Relaxed crystal structures

K2BeS2 (Ibam), relaxed in HSE06:
{"group": "Ibam", "cell": {"a": 6.584, "b": 12.446, "c": 5.774}, "sites": [["K", "8j", 0.1702, 0.3542, 0], ["Be", "4a", 0, 0, 0.25], ["S", "8j", 0.1685, 0.0937, 0]]}

Cu2BeS2 (Ibam), relaxed in HSE06:
{"group": "Ibam", "cell": {"a": 6.111, "b": 8.47, "c": 5.746}, "sites": [["Cu", "8j", 0.075, 0.3678, 0], ["Be", "4a", 0, 0, 0.25], ["S", "8j", 0.1995, 0.1155, 0]]}

CaCu2S2 (P-3m1), relaxed in HSE06:
{"group": "P-3m1", "cell": {"a": 3.934, "c": 6.519}, "sites": [["Ca", "1a", 0, 0, 0], ["Cu", "2d", "1/3", "2/3", 0.6251], ["S", "2d", "1/3", "2/3", 0.2554]]}

Cu2MgS2 (P-3m1), relaxed in HSE06:
{"group": "P-3m1", "cell": {"a": 3.802, "c": 6.265}, "sites": [["Mg", "1a", 0, 0, 0], ["Cu", "2d", "1/3", "2/3", 0.6122], ["S", "2d", "1/3", "2/3", 0.2313]]}

Cu2BeS2 (I-42d), relaxed in HSE06:
{"group": "I-42d", "cell": {"a": 6.098, "c": 7.784}, "sites": [["Be", "4a", 0, 0, 0], ["Cu", "8d", 0.5482, 0.25, 0.125], ["S", "8d", 0.1754, 0.25, 0.125]]}

BaCu2S2 (I4/mmm), relaxed in HSE06:
{"group": "I4/mmm", "cell": {"a": 3.911, "c": 12.647}, "sites": [["Ba", "2a", 0, 0, 0], ["Cu", "4d", 0, 0.5, 0.25], ["S", "4e", 0, 0, 0.3615]]}

Cu2BeS2 (C222), relaxed in HSE06:
{"group": "C222", "cell": {"a": 5.684, "b": 4.978, "c": 5.739}, "sites": [["Be", "2a", 0, 0, 0], ["Cu", "4f", 0.2846, 0, 0.5], ["S", "4k", 0.25, 0.25, 0.1891]]}
